Relaxed surfaces of AgAuSe (C2/m)

Miller indices refer to the conventional cell with roughly a = 14.1 Å, b = 12.7 Å, c = 11.9 Å, beta = 90.6°. A slab's termination, or an adsorbate's site, needn't be the most stable one. Unless it was free, the lattice is the bulk crystal's, which may come from another functional.

A (11-1) slab (32 Ag, 32 Au and 32 Se atoms), relaxed in r2SCAN:
96
Lattice="9.4871 0 0 0.8617 15.1269 0 0 0 29.2504" pbc="T T F"
Se 6.28 4.07 8.046
Au 3.644 11.781 8.253
Se 1.14 11.863 8.379
Ag 7.027 6.515 8.526
Se 8.452 8.742 8.609
Se 3.285 1.087 8.657
Ag 5.949 1.284 8.669
Ag 3.952 4.613 8.702
Ag 1.957 9.352 8.652
Ag 2.279 14.278 8.738
Se 8.466 0.545 8.89
Se 4.107 7.859 8.878
Se 6.693 12.027 8.945
Au 5.285 14.029 8.937
Au 9.871 6.831 9.089
Au 5.397 9.949 9.178
Se 1.487 4.672 9.303
Au 9.58 2.662 9.4
Au 7.09 4.309 10.356
Au 2.181 11.993 10.648
Ag 4.589 2.756 10.823
Au 7.332 8.374 10.812
Ag 9.574 10.13 10.822
Au 2.307 0.874 10.926
Ag 5.134 6.418 10.962
Ag 2.595 7.893 10.984
Ag 7.383 1.52 11.113
Ag 9.883 14.261 11.078
Au 7.69 12.316 11.17
Au 2.712 4.851 11.43
Au 5.266 14.095 12.198
Au 9.66 6.66 12.417
Se 8.182 4.707 12.532
Se 3.705 12.209 12.542
Se 5.451 1.13 12.785
Au 9.469 2.644 12.834
Au 4.97 10.129 12.768
Se 1.187 8.834 12.946
Se 1.249 0.562 13.139
Se 6.338 8.103 13.057
Se 9.151 12.59 13.169
Se 4.179 4.972 13.403
Ag 7.91 10.233 13.394
Ag 2.92 2.615 13.537
Ag 7.893 0.296 13.665
Ag 3.576 7.802 13.727
Au 7.148 13.105 14.502
Ag 6.86 5.517 14.604
Ag 2.458 13.051 14.646
Au 2.17 5.462 14.748
Ag 5.741 10.766 15.523
Ag 0.563 3.145 15.585
Ag 5.536 0.826 15.714
Se 5.139 13.595 15.848
Ag 1.408 8.334 15.856
Se 7.207 2.878 16.112
Se 9.654 5.977 16.081
Se 2.98 10.465 16.193
Se 8.131 9.734 16.305
Au 8.474 0.797 16.416
Se 3.005 2.311 16.465
Au 4.348 8.439 16.483
Se 5.612 6.358 16.709
Se 1.136 13.861 16.718
Au 9.145 11.908 16.834
Au 4.052 4.472 17.052
Au 6.606 13.717 17.82
Ag 1.073 1.921 18.138
Au 1.628 6.252 18.081
Ag 8.922 4.307 18.172
Au 6.149 2.567 18.324
Ag 6.723 10.674 18.266
Ag 4.184 12.15 18.289
Ag 3.867 0.685 18.428
Ag 9.231 8.438 18.429
Au 1.986 10.194 18.438
Au 7.136 6.575 18.603
Au 2.227 14.259 18.894
Au 8.363 0.779 19.851
Se 7.831 13.896 19.948
Au 3.921 8.619 20.073
Au 8.934 11.737 20.162
Au 4.033 4.539 20.314
Se 2.625 6.541 20.305
Se 9.477 2.896 20.361
Se 5.211 10.708 20.372
Ag 7.038 4.29 20.513
Ag 5.366 13.955 20.548
Ag 2.507 2.157 20.581
Se 5.171 2.354 20.593
Ag 7.361 9.216 20.599
Se 0.866 9.826 20.641
Ag 2.29 12.052 20.725
Se 8.178 6.705 20.872
Au 5.673 6.787 20.997
Se 3.038 14.498 21.204

A (11-1) slab (32 Ag, 32 Au and 32 Se atoms), relaxed in r2SCAN with the first 36 atoms held:
96
Lattice="9.4871 0 0 0.8617 15.1269 0 0 0 28.2785" pbc="T T F"
Au 5.289 14.23 12.343
Au 9.568 6.685 12.396
Se 8.105 4.728 12.539
Se 3.806 12.29 12.521
Au 9.348 2.641 12.822
Au 5.055 10.219 12.823
Se 5.413 1.267 12.912
Se 1.106 8.862 12.93
Se 1.163 0.585 13.183
Se 6.321 8.147 13.184
Se 4.099 5.042 13.313
Se 9.276 12.615 13.301
Ag 2.8 2.697 13.395
Ag 7.983 10.255 13.402
Ag 3.515 7.894 13.615
Ag 7.828 0.29 13.664
Ag 6.8 5.494 14.646
Ag 2.518 13.074 14.624
Au 7.234 13.056 14.614
Au 2.084 5.511 14.655
Ag 0.628 3.151 15.605
Ag 5.803 10.674 15.655
Ag 5.656 0.744 15.874
Ag 1.335 8.313 15.867
Se 9.529 5.953 15.968
Se 5.219 13.526 15.956
Se 7.293 2.856 16.086
Se 2.996 10.421 16.086
Se 8.212 9.706 16.339
Au 8.595 0.8 16.447
Se 3.043 2.174 16.357
Au 4.263 8.349 16.446
Se 5.511 6.278 16.748
Se 1.213 13.839 16.73
Au 4.029 4.338 16.927
Au 9.237 11.883 16.873
Se 1.67 12.314 7.9
Se 5.998 4.362 8.018
Au 3.529 10.809 8.258
Au 7.02 2.181 8.362
Se 8.159 0.014 8.533
Ag 1.676 8.838 8.549
Ag 3.581 4.305 8.622
Ag 8.855 11.723 8.635
Ag 2.213 14.768 8.55
Ag 6.676 6.838 8.675
Se 8.572 8.684 8.695
Se 3.585 0.904 8.803
Se 3.898 7.401 8.811
Au 5.005 13.632 9.023
Au 9.56 6.454 9.147
Se 6.404 11.613 9.31
Se 1.177 4.27 9.375
Au 5.353 9.335 9.36
Au 9.581 1.985 9.566
Ag 7.138 14.728 10.312
Au 6.904 4.596 10.364
Au 2.502 12.383 10.382
Ag 4.54 2.744 10.815
Ag 9.988 10.357 10.871
Au 2.331 0.803 10.997
Ag 2.375 7.675 10.966
Au 7.529 8.418 11.013
Ag 7.265 1.95 11.219
Ag 5.02 6.666 11.232
Ag 9.936 14.445 11.172
Au 7.788 12.175 11.348
Au 2.579 4.741 11.379
Au 1.549 6.243 17.938
Au 6.713 13.722 17.944
Ag 1.242 1.991 18.187
Ag 4.39 11.99 18.237
Au 6.304 2.618 18.346
Ag 8.887 4.351 18.298
Au 2.05 10.199 18.362
Ag 7.111 10.81 18.536
Ag 4.076 0.721 18.563
Au 6.983 6.541 18.675
Ag 9.19 8.463 18.659
Au 2.511 14.246 18.76
Au 8.537 0.805 19.813
Au 4.144 8.561 19.811
Se 2.769 6.553 20.016
Au 4.106 4.531 20.126
Au 9.198 12.053 20.142
Se 7.862 14.067 20.058
Se 0.19 2.905 20.375
Se 5.287 10.69 20.383
Se 5.371 2.473 20.627
Ag 7.021 4.49 20.632
Ag 6.886 8.719 20.587
Se 1.027 10.06 20.592
Ag 2.664 2.11 20.669
Se 8.384 6.697 20.687
Ag 2.63 12.154 20.653
Se 3.865 14.484 20.752

A (100) slab (32 Ag, 32 Au and 32 Se atoms), relaxed in r2SCAN with the first 36 atoms held:
96
Lattice="11.8814 0 0 0 12.7301 0 0 0 28.4286" pbc="T T F"
Se 7.311 0 12.282
Se 1.334 6.365 12.289
Se 1.002 0 12.475
Se 6.956 6.365 12.494
Au 11.445 1.964 12.582
Au 5.492 4.408 12.602
Au 5.492 8.322 12.602
Au 11.445 10.766 12.582
Se 4.102 2.381 12.694
Se 10.042 3.975 12.706
Se 10.042 8.756 12.706
Se 4.102 10.349 12.694
Ag 7.622 2.507 13.267
Ag 1.681 3.906 13.31
Ag 1.681 8.824 13.31
Ag 7.622 10.223 13.267
Ag 3.447 6.365 13.812
Ag 2.936 0 14.194
Ag 8.878 6.365 14.235
Ag 8.367 0 14.616
Ag 10.133 2.459 15.119
Ag 10.133 10.271 15.119
Ag 4.191 3.858 15.162
Ag 4.191 8.872 15.162
Se 1.772 2.391 15.722
Se 7.712 3.984 15.735
Se 7.712 8.746 15.735
Se 1.772 10.34 15.722
Au 6.322 1.957 15.827
Au 0.369 4.401 15.847
Au 0.369 8.329 15.847
Au 6.322 10.773 15.827
Se 4.858 0 15.935
Se 10.811 6.365 15.954
Se 10.48 0 16.14
Se 4.503 6.365 16.147
Ag 7.742 6.365 7.891
Ag 3.184 2.098 8.268
Ag 3.184 10.632 8.268
Ag 10.124 3.76 8.464
Ag 10.124 8.97 8.464
Se 7.574 2.604 8.616
Se 4.454 6.365 8.588
Se 7.574 10.126 8.616
Se 1.57 4.009 8.673
Au 5.932 4.438 8.685
Se 10.179 6.365 8.745
Au 5.932 8.292 8.685
Se 1.57 8.721 8.673
Se 4.388 0 8.794
Se 10.648 0 8.767
Au 0.262 1.919 8.847
Au 0.262 10.811 8.847
Ag 7.043 0 9.197
Au 2.457 0 10.441
Ag 5.79 2.249 10.642
Au 8.489 6.365 10.572
Ag 5.79 10.481 10.642
Au 9.338 0 10.846
Au 8.665 3.233 10.772
Au 2.821 3.326 10.772
Ag 11.837 4.287 10.776
Au 3.312 6.365 10.768
Ag 11.837 8.443 10.776
Au 2.821 9.404 10.772
Au 8.665 9.497 10.772
Au 2.475 6.365 17.583
Au 8.502 0 17.66
Ag 11.858 2.078 17.653
Au 8.992 3.039 17.657
Au 3.149 3.132 17.657
Au 3.149 9.598 17.657
Au 8.992 9.691 17.657
Ag 11.858 10.652 17.653
Ag 6.024 4.116 17.787
Ag 6.024 8.614 17.787
Au 3.325 0 17.857
Au 9.356 6.365 17.988
Ag 4.77 6.365 19.231
Au 11.552 4.446 19.582
Se 7.425 6.365 19.634
Au 11.552 8.284 19.582
Se 1.635 0 19.683
Au 5.881 1.927 19.744
Se 1.166 6.365 19.662
Au 5.881 10.803 19.744
Se 7.36 0 19.84
Se 10.243 2.356 19.755
Se 4.24 3.761 19.812
Se 4.24 8.969 19.812
Se 10.243 10.374 19.755
Ag 1.69 2.605 19.965
Ag 1.69 10.125 19.965
Ag 8.629 4.267 20.16
Ag 8.629 8.463 20.16
Ag 4.072 0 20.538

A (110) slab (32 Ag, 32 Au and 32 Se atoms), relaxed in r2SCAN:
96
Lattice="9.4871 0 0 -0.0847 11.8811 0 0 0 33.5488" pbc="T T F"
Se 9.103 7.366 7.615
Ag 2.142 7.92 7.569
Se 0.034 1.41 7.965
Se 4.638 7.735 8.057
Au 4.191 10.142 8.089
Se 4.471 0.761 8.272
Ag 7.616 5.691 8.932
Ag 1.959 11.674 8.983
Au 7.851 2.713 9.229
Au 0.921 6.12 9.337
Au 8.549 11.442 9.321
Au 8.215 8.674 9.489
Ag 3.243 2.486 9.778
Au 5.801 11.579 10.009
Se 6.081 4.072 10.246
Ag 3.097 8.273 10.17
Ag 5.824 7.564 10.546
Ag 0.619 1.544 10.608
Se 2.251 4.712 10.814
Se 7.372 10.127 11.308
Se 2.079 10.444 11.341
Au 7.478 5.404 11.798
Ag 6.796 1.764 11.873
Au 0.855 8.41 11.943
Au 3.697 6.223 12.103
Ag 4.598 10.01 12.084
Au 0.816 3.522 12.433
Se 3.997 1.769 12.542
Se 9.136 1.388 13.133
Ag 5.332 4.111 13.214
Se 8.897 6.87 13.174
Se 5.053 7.683 13.535
Ag 2.301 11.806 13.73
Au 5.335 0.324 13.995
Ag 7.999 3.458 14.175
Ag 7.752 8.884 14.298
Au 3.03 2.893 14.52
Au 3.045 8.8 14.461
Au 0.747 5.508 14.716
Ag 3.714 5.928 15.102
Se 1.018 9.99 15.261
Se 6.494 10.769 15.51
Ag 0.651 1.682 15.619
Se 6.277 4.512 15.724
Se 2.065 4.226 16.361
Au 2.419 11.466 16.632
Au 5.312 2.484 16.69
Ag 1.612 7.548 16.656
Au 7.93 0.354 16.917
Ag 8.737 4.273 16.893
Au 5.037 9.336 16.858
Se 8.284 7.594 17.188
Se 4.072 7.309 17.825
Ag 0.211 10.138 17.93
Se 3.855 1.051 18.038
Se 9.331 1.83 18.288
Ag 6.634 5.892 18.447
Au 0.115 6.312 18.833
Au 7.319 8.928 19.028
Au 7.304 3.02 19.088
Ag 2.597 2.936 19.251
Ag 2.35 8.362 19.373
Au 5.014 11.496 19.553
Ag 8.048 0.015 19.818
Se 5.295 4.137 20.014
Ag 5.016 7.709 20.335
Se 1.452 4.95 20.375
Se 1.213 10.432 20.416
Se 6.352 10.051 21.006
Au 0.046 8.298 21.116
Au 6.651 5.598 21.446
Ag 5.75 1.81 21.464
Au 0.006 3.411 21.606
Ag 3.553 10.057 21.676
Au 2.871 6.416 21.751
Se 8.269 1.377 22.208
Se 2.977 1.693 22.241
Se 8.098 7.109 22.735
Ag 0.243 10.277 22.941
Ag 4.525 4.256 23.003
Se 4.268 7.748 23.303
Ag 7.252 3.548 23.379
Au 4.548 0.241 23.54
Ag 7.106 9.334 23.771
Au 2.134 3.146 24.059
Au 1.8 0.378 24.228
Au 9.428 5.7 24.212
Au 2.498 9.107 24.319
Ag 8.39 0.146 24.566
Ag 2.733 6.129 24.617
Se 5.878 11.059 25.276
Au 6.158 1.678 25.46
Se 5.711 4.085 25.492
Se 0.828 10.41 25.583
Se 1.246 4.455 25.934
Ag 8.206 3.9 25.98

A (10-1) slab (48 Ag, 48 Au and 48 Se atoms), relaxed in r2SCAN with the first 64 atoms held:
144
Lattice="12.7301 0 0 0 18.3282 0 0 0 28.4486" pbc="T T F"
Au 0 7.116 11.405
Au 0 16.277 11.47
Se 0 4.678 11.625
Se 0 13.836 11.647
Se 6.365 5.033 11.76
Se 6.365 14.226 11.783
Au 3.167 7.246 11.93
Au 9.563 7.246 11.93
Au 3.198 16.439 11.958
Au 9.532 16.439 11.958
Se 0 0.324 12.128
Se 0 9.459 12.105
Se 6.365 9.849 12.241
Se 6.365 0.679 12.264
Au 6.365 7.408 12.418
Au 6.365 16.569 12.483
Ag 3.906 4.472 12.681
Ag 8.824 4.472 12.681
Ag 3.858 13.669 12.654
Ag 8.872 13.669 12.654
Au 4.401 1.683 13.299
Au 8.329 1.683 13.299
Au 4.408 10.871 13.296
Au 8.322 10.871 13.296
Se 2.381 6.496 14.144
Se 10.349 6.496 14.144
Ag 6.365 13.11 14.09
Ag 2.116 0 14.224
Ag 10.614 0 14.224
Ag 0 4.597 14.211
Ag 2.128 9.164 14.224
Ag 10.602 9.164 14.224
Ag 0 13.731 14.238
Se 2.391 15.65 14.152
Se 10.34 15.65 14.152
Se 2.391 2.678 14.296
Se 10.34 2.678 14.296
Se 2.381 11.832 14.304
Se 10.349 11.832 14.304
Ag 6.365 5.218 14.358
Au 4.401 16.645 15.149
Au 8.329 16.645 15.149
Au 4.408 7.458 15.153
Au 8.322 7.458 15.153
Ag 3.858 4.659 15.795
Ag 8.872 4.659 15.795
Ag 3.906 13.856 15.768
Ag 8.824 13.856 15.768
Au 6.365 1.759 15.965
Au 6.365 10.92 16.031
Se 6.365 8.479 16.207
Se 6.365 17.649 16.185
Se 0 8.869 16.344
Se 0 18.005 16.321
Au 3.198 1.889 16.491
Au 9.532 1.889 16.491
Au 3.167 11.082 16.518
Au 9.563 11.082 16.518
Se 6.365 4.102 16.665
Se 6.365 13.295 16.688
Se 0 4.493 16.802
Se 0 13.65 16.824
Au 0 2.051 16.978
Au 0 11.212 17.044
Se 0 1.504 6.795
Se 0 6.434 6.935
Au 0 3.97 7.029
Se 0 10.717 7.31
Se 0 15.525 7.369
Au 0 13.12 7.768
Au 2.471 4.531 8.087
Au 10.259 4.531 8.087
Ag 2.01 1.653 8.268
Ag 10.72 1.653 8.268
Au 1.819 7.148 8.418
Au 10.911 7.148 8.418
Ag 2.236 9.964 8.415
Ag 10.494 9.964 8.415
Au 1.882 16.402 8.636
Au 10.848 16.402 8.636
Se 3.906 11.986 9.285
Se 8.824 11.986 9.285
Ag 0 0.032 9.407
Se 3.993 2.838 9.361
Se 8.737 2.838 9.361
Se 3.798 8.01 9.628
Se 8.932 8.01 9.628
Ag 3.976 14.598 9.713
Ag 8.754 14.598 9.713
Se 3.919 17.235 9.717
Se 8.811 17.235 9.717
Ag 4.317 5.459 9.915
Ag 8.413 5.459 9.915
Ag 0 10.786 9.918
Ag 6.365 1.919 10.038
Ag 6.365 11.699 10.168
Au 1.966 12.833 10.554
Au 10.764 12.833 10.554
Au 1.994 3.566 10.734
Au 10.736 3.566 10.734
Ag 2.459 0.778 11.146
Ag 10.271 0.778 11.146
Ag 2.569 10.097 11.286
Ag 10.161 10.097 11.286
Ag 2.569 8.231 17.162
Ag 10.161 8.231 17.162
Ag 2.459 17.55 17.302
Ag 10.271 17.55 17.302
Au 1.994 14.762 17.715
Au 10.736 14.762 17.715
Au 1.966 5.495 17.894
Au 10.764 5.495 17.894
Ag 6.365 6.629 18.28
Ag 6.365 16.409 18.411
Ag 0 7.542 18.531
Ag 4.317 12.869 18.533
Ag 8.413 12.869 18.533
Se 3.919 1.093 18.731
Se 8.811 1.093 18.731
Ag 3.976 3.73 18.736
Ag 8.754 3.73 18.736
Se 3.798 10.318 18.821
Se 8.932 10.318 18.821
Ag 0 18.296 19.042
Se 3.993 15.49 19.087
Se 8.737 15.49 19.087
Se 3.906 6.342 19.163
Se 8.824 6.342 19.163
Au 1.882 1.926 19.812
Au 10.848 1.926 19.812
Ag 2.236 8.364 20.033
Ag 10.494 8.364 20.033
Au 1.819 11.18 20.031
Au 10.911 11.18 20.031
Ag 2.01 16.675 20.18
Ag 10.72 16.675 20.18
Au 2.471 13.797 20.362
Au 10.259 13.797 20.362
Au 0 5.208 20.681
Se 0 2.803 21.079
Se 0 7.611 21.139
Au 0 14.358 21.419
Se 0 11.894 21.514
Se 0 16.824 21.654
